Relaxed structures from a DFT study of gaseous Ta(OEt)2; name: diethoxotantalum

They can include metastable forms and fragments. An ion may have rearranged or come apart. Learned potentials proposed many of the starting structures.

The neutral form of Ta(OEt)2 (4 C, 10 H, 2 O and 1 Ta atoms, doublet), relaxed in ωB97X-D3(BJ):
17
pbc="F F F"
Ta 0.546 0.403 0.702
C 1.934 -2.978 -0.92
C 2.546 -2.129 0.182
O 1.741 -1.013 0.47
H 0.939 -3.343 -0.62
H 1.822 -2.39 -1.845
H 2.575 -3.848 -1.136
H 3.546 -1.769 -0.114
H 2.666 -2.719 1.107
C -2.846 2.305 -0.243
C -1.79 2.687 0.781
O -0.744 1.748 0.808
H -3.277 1.32 -0.005
H -3.658 3.049 -0.253
H -2.406 2.255 -1.252
H -2.231 2.745 1.791
H -1.362 3.677 0.548

The cation of Ta(OEt)2 (4 C, 10 H, 2 O and 1 Ta atoms, charge +1, singlet), relaxed in ωB97X-D3(BJ):
17
pbc="F F F"
Ta 1.293 0.942 1.756
C 0.746 -1.919 -0.687
C 2.044 -1.669 0.048
O 1.923 -0.528 0.932
H -0.075 -2.128 0.017
H 0.476 -1.062 -1.322
H 0.864 -2.799 -1.338
H 2.875 -1.438 -0.633
H 2.333 -2.514 0.689
C -1.696 1.221 -0.579
C -1.505 2.068 0.658
O -0.257 1.745 1.318
H -1.744 0.151 -0.326
H -2.646 1.496 -1.062
H -0.886 1.39 -1.306
H -2.293 1.904 1.407
H -1.452 3.142 0.428

The anion of Ta(OEt)2 (4 C, 10 H, 2 O and 1 Ta atoms, charge -1, triplet), relaxed in ωB97X-D3(BJ):
17
pbc="F F F"
Ta -0.475 -0.571 0.371
C 3.091 -2.021 -0.922
C 1.914 -2.751 -0.277
O 0.874 -1.893 0.015
H 2.767 -1.534 -1.856
H 3.465 -1.236 -0.246
H 3.916 -2.721 -1.15
H 2.261 -3.256 0.649
H 1.563 -3.554 -0.959
C -2.199 3.1 0.201
C -2.677 1.827 0.898
O -1.798 0.779 0.714
H -2.09 2.921 -0.88
H -2.913 3.93 0.357
H -1.214 3.398 0.592
H -3.681 1.553 0.511
H -2.804 2.03 1.982
